Relaxed structures from a DFT study of these cases:
- bulk polar (Pca21) Hf0.5Zr0.5O2; ordered alloy, stress-free
- bulk fcc Ir; stress-free
- a shorted capacitor of polar (Pca21) Hf0.5Zr0.5O2 (001) between Ir(110) electrodes; 8 cation planes thick, ordered alloy, fcc Ir strained to fit the film, abrupt single-domain model

They can include metastable forms, forms that only their symmetry keeps from distorting, and reference structures, such as a clean host or a free molecule. Many lattices were held, and may come from another functional. Learned potentials proposed many of the starting structures, and made any amorphous part.

A periodic stack of film and electrode (24 Hf, 56 Ir, 96 O and 24 Zr atoms), relaxed in r2SCAN+rVV10 with its third lattice vector free:
200
Lattice="5.2453 0 0 0.0046 15.1053 0 0.7859 -0.0036 30.9784" pbc="T T T"
Zr 2.442 7.667 0.024
Hf 5.066 9.872 0.104
Zr 2.446 12.761 0.066
Hf 5.067 14.957 0.076
O 0.732 1.598 0.626
O 3.368 5.924 0.603
O 3.338 0.928 0.673
O 0.704 6.596 0.683
O 3.325 10.98 0.653
O 0.69 11.649 0.675
O 4.033 3.546 1.148
O 1.384 3.987 1.15
O 3.999 8.565 1.322
O 1.364 8.987 1.319
O 4.007 13.64 1.325
O 1.361 14.064 1.324
Hf 0.172 2.601 2.452
Zr 2.795 4.951 2.452
Hf 0.183 7.6 2.552
Zr 2.792 9.995 2.554
Hf 0.176 12.653 2.551
Zr 2.806 15.052 2.565
O 4.585 0.903 3.198
O 1.921 1.649 3.174
O 4.552 5.914 3.199
O 1.951 6.653 3.182
O 4.578 10.945 3.217
O 1.947 11.714 3.199
O 3.858 3.562 3.714
O 1.214 3.978 3.718
O 3.876 8.598 3.805
O 1.233 9 3.805
O 3.882 13.64 3.806
O 1.235 14.044 3.808
Zr 2.454 2.604 5.027
Hf 5.077 4.92 5.019
Zr 2.466 7.622 5.069
Hf 5.085 9.953 5.071
Zr 2.465 12.672 5.081
Hf 5.089 15.003 5.062
O 3.303 0.866 5.682
O 0.689 1.612 5.727
O 3.319 5.892 5.703
O 0.677 6.636 5.716
O 3.312 10.928 5.71
O 0.683 11.68 5.736
O 4.027 3.551 6.28
O 1.381 3.975 6.28
O 4.026 8.589 6.325
O 1.383 8.998 6.321
O 4.03 13.636 6.324
O 1.383 14.044 6.323
Hf 5.424 2.608 7.563
Zr 2.799 4.94 7.57
Hf 5.424 7.63 7.58
Zr 2.798 9.976 7.593
Hf 5.424 12.674 7.585
Zr 2.801 15.023 7.586
O 4.579 0.891 8.239
O 1.947 1.649 8.22
O 1.952 6.672 8.218
O 1.954 11.716 8.223
O 4.573 5.918 8.25
O 4.58 10.953 8.252
O 3.876 3.56 8.825
O 1.231 3.982 8.828
O 3.879 8.593 8.843
O 1.233 9.008 8.843
O 3.88 13.638 8.839
O 1.236 14.052 8.841
Zr 2.454 2.598 10.106
Hf 5.074 4.928 10.098
Zr 2.46 7.623 10.112
Hf 5.079 9.959 10.103
Zr 2.463 12.667 10.107
Hf 5.083 15.006 10.1
O 3.292 0.847 10.72
O 3.297 5.878 10.736
O 3.299 10.917 10.728
O 0.671 11.695 10.745
O 0.668 1.631 10.752
O 0.666 6.659 10.751
O 4.016 3.55 11.369
O 1.37 3.982 11.369
O 4.018 8.585 11.369
O 1.375 9.012 11.368
O 4.023 13.625 11.364
O 1.376 14.05 11.363
Hf 5.428 2.605 12.622
Zr 2.801 4.942 12.636
Hf 5.432 7.638 12.614
Zr 2.806 9.992 12.625
Hf 5.432 12.654 12.605
Zr 2.81 15.015 12.617
O 4.614 0.838 13.207
O 1.991 1.685 13.195
O 4.616 5.88 13.231
O 1.983 6.716 13.2
O 4.627 10.896 13.214
O 1.995 11.765 13.193
O 3.899 3.54 13.912
O 1.25 3.991 13.916
O 3.894 8.573 13.902
O 1.255 9.034 13.905
O 3.904 13.595 13.895
O 1.248 14.059 13.896
Zr 2.462 2.555 15.122
Hf 5.071 4.971 15.121
Zr 2.426 7.642 15.138
Hf 5.041 9.923 15.128
Zr 2.423 12.709 15.135
Hf 5.043 14.974 15.112
O 3.219 0.749 15.582
O 0.579 1.681 15.582
O 3.208 5.821 15.586
O 0.596 6.763 15.63
O 3.259 10.909 15.576
O 0.635 11.71 15.616
O 3.955 3.513 16.468
O 1.302 4.033 16.477
O 3.916 8.545 16.488
O 1.299 9.043 16.474
O 3.949 13.607 16.469
O 1.266 14.117 16.483
Hf 5.458 2.515 17.457
Zr 2.828 4.985 17.53
Hf 5.398 12.546 17.533
Zr 2.759 10.121 17.553
Hf 5.436 7.689 17.668
Zr 2.813 14.95 17.701
O 2.055 1.741 17.785
O 4.654 5.831 17.817
O 2.085 12.042 17.949
O 4.58 0.805 18.018
O 1.961 6.748 18.015
O 4.7 10.674 17.966
Ir 4.541 9.446 19.761
Ir 1.908 13.227 19.785
Ir 1.894 1.878 19.879
Ir 4.494 1.857 19.892
Ir 1.869 5.77 19.917
Ir 4.518 5.754 19.905
Ir 1.886 9.446 19.94
Ir 4.5 13.25 19.927
Ir 0.562 3.818 21.114
Ir 3.186 3.796 21.092
Ir 3.199 7.646 21.225
Ir 0.573 11.339 21.184
Ir 3.203 11.357 21.179
Ir 0.573 15.074 21.19
Ir 3.184 15.071 21.235
Ir 0.559 7.651 21.259
Ir 1.871 1.919 22.52
Ir 4.49 5.684 22.534
Ir 4.499 1.918 22.559
Ir 1.875 5.692 22.575
Ir 4.498 9.521 22.617
Ir 1.881 13.19 22.585
Ir 1.878 9.504 22.685
Ir 4.51 13.213 22.668
Ir 3.188 3.804 23.929
Ir 5.812 3.801 23.935
Ir 3.185 0.034 23.963
Ir 5.817 0.033 23.958
Ir 3.196 7.572 23.974
Ir 5.81 7.567 23.976
Ir 3.191 11.364 24.052
Ir 5.815 11.366 24.053
Ir 1.874 1.909 25.34
Ir 4.499 1.908 25.326
Ir 1.878 5.699 25.337
Ir 4.498 5.693 25.357
Ir 1.876 9.391 25.42
Ir 4.5 9.402 25.404
Ir 1.886 13.32 25.406
Ir 4.507 13.328 25.416
Ir 3.185 3.791 26.673
Ir 5.81 3.811 26.67
Ir 3.19 11.343 26.745
Ir 5.815 11.374 26.749
Ir 3.188 0.169 26.944
Ir 5.817 7.436 26.941
Ir 5.806 0.178 26.954
Ir 3.189 7.437 26.968
Ir 1.889 9.515 28.027
Ir 4.51 9.5 28.028
Ir 1.874 13.215 28.028
Ir 4.502 13.208 28.023
Ir 1.87 2.078 28.212
Ir 4.507 2.077 28.236
Ir 1.884 5.532 28.246
Ir 4.487 5.525 28.22
O 1.847 3.757 29.532
O 4.478 3.838 29.535
O 1.894 8.844 29.866
O 4.513 8.787 29.86
O 1.878 13.905 29.862
O 4.518 13.869 29.871
Zr 3.245 2.618 30.872
Hf 5.873 4.896 30.883

A periodic stack of film and electrode (24 Hf, 56 Ir, 95 O and 24 Zr atoms), relaxed in r2SCAN+rVV10 with its third lattice vector free:
199
Lattice="5.2453 0 0 0.0046 15.1053 0 0.6738 0.4319 30.9537" pbc="T T T"
Zr 2.432 7.715 0.021
Hf 5.056 9.923 0.111
Zr 2.436 12.809 0.075
Hf 5.059 15 0.081
O 0.72 1.645 0.629
O 3.359 5.975 0.613
O 3.327 0.975 0.672
O 0.696 6.645 0.692
O 3.313 11.029 0.662
O 0.679 11.699 0.684
O 4.021 3.595 1.156
O 1.373 4.035 1.157
O 3.989 8.612 1.324
O 1.355 9.033 1.323
O 3.997 13.69 1.332
O 1.35 14.113 1.332
Hf 0.161 2.65 2.456
Zr 2.785 5.001 2.458
Hf 0.172 7.647 2.555
Zr 2.78 10.042 2.557
Hf 0.165 12.7 2.557
Zr 2.795 15.1 2.57
O 4.573 0.954 3.205
O 1.909 1.697 3.18
O 4.54 5.963 3.209
O 1.938 6.699 3.191
O 4.567 10.992 3.22
O 1.937 11.763 3.202
O 3.846 3.611 3.722
O 1.201 4.025 3.728
O 3.862 8.645 3.808
O 1.22 9.046 3.809
O 3.87 13.69 3.811
O 1.223 14.094 3.813
Zr 2.442 2.654 5.033
Hf 5.064 4.967 5.027
Zr 2.453 7.669 5.072
Hf 5.071 9.999 5.074
Zr 2.453 12.717 5.084
Hf 5.078 15.051 5.067
O 3.292 0.917 5.692
O 0.681 1.658 5.741
O 3.307 5.938 5.715
O 0.665 6.681 5.724
O 3.297 10.972 5.709
O 0.666 11.729 5.731
O 4.015 3.598 6.291
O 1.37 4.021 6.295
O 4.012 8.632 6.327
O 1.369 9.042 6.325
O 4.017 13.685 6.326
O 1.371 14.091 6.324
Hf 0.168 2.655 7.571
Zr 2.789 4.987 7.581
Hf 5.408 7.676 7.585
Zr 2.785 10.019 7.596
Hf 5.409 12.715 7.584
Zr 2.785 15.068 7.589
O 4.566 0.94 8.245
O 1.936 6.715 8.226
O 4.57 10.991 8.241
O 1.944 11.765 8.21
O 1.926 1.688 8.253
O 4.562 5.96 8.263
O 3.862 3.603 8.841
O 3.865 8.634 8.842
O 1.216 9.052 8.846
O 3.864 13.683 8.84
O 1.224 14.096 8.834
O 1.219 4.022 8.852
Zr 2.442 2.651 10.127
Hf 5.061 4.972 10.112
Zr 2.44 7.676 10.114
Hf 5.057 10.008 10.109
Zr 2.445 12.696 10.103
Hf 5.077 15.046 10.089
O 3.295 0.9 10.722
O 3.261 10.942 10.694
O 0.635 11.761 10.711
O 0.669 1.651 10.82
O 3.283 5.923 10.751
O 0.655 6.699 10.76
O 4.016 3.592 11.389
O 1.361 4.028 11.403
O 3.99 8.62 11.365
O 1.354 9.061 11.367
O 4.018 13.681 11.366
O 1.354 14.091 11.351
Zr 2.799 5.016 12.646
Hf 5.411 7.695 12.614
Zr 2.789 10.032 12.638
Hf 5.422 12.689 12.609
Zr 2.78 15.059 12.576
Hf 5.438 2.662 12.659
O 4.642 10.895 13.094
O 1.996 11.834 13.113
O 2.014 1.741 13.233
O 1.96 6.767 13.216
O 4.534 0.945 13.327
O 4.606 5.932 13.255
O 3.923 3.606 13.925
O 3.893 8.591 13.9
O 1.233 9.077 13.891
O 3.854 13.68 13.892
O 1.268 14.124 13.877
O 1.263 4.066 13.977
Zr 2.468 2.722 15.147
Hf 5.028 10.022 15.073
Hf 5.06 14.972 15.065
Hf 5.028 5.077 15.163
Zr 2.398 7.716 15.154
Zr 2.387 12.674 15.153
O 3.148 10.809 15.325
O 0.445 11.913 15.397
O 0.826 1.611 15.509
O 3.13 5.875 15.597
O 0.545 6.848 15.664
O 3.735 1.162 16.244
O 1.226 9.153 16.449
O 3.951 13.72 16.427
O 1.269 14.264 16.443
O 3.906 3.711 16.464
O 3.874 8.621 16.493
O 1.222 3.976 16.561
Hf 5.211 2.369 17.271
O 2.106 12.085 17.33
Zr 2.731 10.203 17.461
Hf 5.435 12.722 17.55
Zr 2.733 5.058 17.625
Hf 5.374 7.796 17.666
Zr 2.768 14.948 17.735
O 4.548 5.955 17.848
O 4.654 10.88 17.827
O 1.927 6.895 17.92
O 1.715 1.58 17.951
Ir 4.441 9.918 19.749
Ir 4.357 2.348 19.808
Ir 1.753 2.403 19.827
Ir 4.359 13.818 19.817
Ir 1.782 6.219 19.913
Ir 4.418 6.228 19.918
Ir 1.777 9.931 19.901
Ir 1.71 13.778 19.874
Ir 3.073 4.251 21.097
Ir 5.686 4.27 21.1
Ir 3.077 11.896 21.076
Ir 5.694 11.85 21.14
Ir 3.052 0.518 21.244
Ir 5.676 0.504 21.201
Ir 3.083 8.124 21.193
Ir 5.701 8.128 21.22
Ir 1.749 2.424 22.547
Ir 1.755 6.176 22.532
Ir 4.377 6.18 22.531
Ir 4.377 10.03 22.534
Ir 4.376 2.423 22.62
Ir 1.761 10.012 22.635
Ir 1.766 13.704 22.63
Ir 4.384 13.723 22.604
Ir 3.067 4.322 23.935
Ir 5.693 4.318 23.938
Ir 3.074 8.084 23.925
Ir 5.688 8.076 23.93
Ir 3.067 0.522 23.969
Ir 5.692 0.521 23.958
Ir 3.076 11.849 24.011
Ir 5.692 11.854 24.009
Ir 1.752 2.408 25.329
Ir 4.379 2.407 25.329
Ir 1.757 6.225 25.318
Ir 4.377 6.223 25.334
Ir 1.752 9.88 25.387
Ir 4.375 9.889 25.385
Ir 1.767 13.8 25.396
Ir 4.389 13.802 25.391
Ir 3.062 4.314 26.656
Ir 5.691 4.335 26.655
Ir 3.068 11.832 26.717
Ir 5.693 11.86 26.716
Ir 3.062 0.653 26.927
Ir 5.683 0.658 26.937
Ir 3.07 7.931 26.977
Ir 5.699 7.931 26.951
Ir 1.765 10.009 28.005
Ir 4.387 9.998 28.008
Ir 1.752 13.698 28.009
Ir 4.382 13.698 27.996
Ir 1.746 2.577 28.175
Ir 4.388 2.582 28.188
Ir 4.367 6.028 28.225
Ir 1.758 6.032 28.251
O 1.727 4.232 29.516
O 4.357 4.31 29.519
O 1.772 9.338 29.845
O 4.388 9.288 29.839
O 1.759 14.384 29.849
O 4.4 14.341 29.852
Zr 3.123 3.105 30.855
Hf 5.751 5.385 30.862
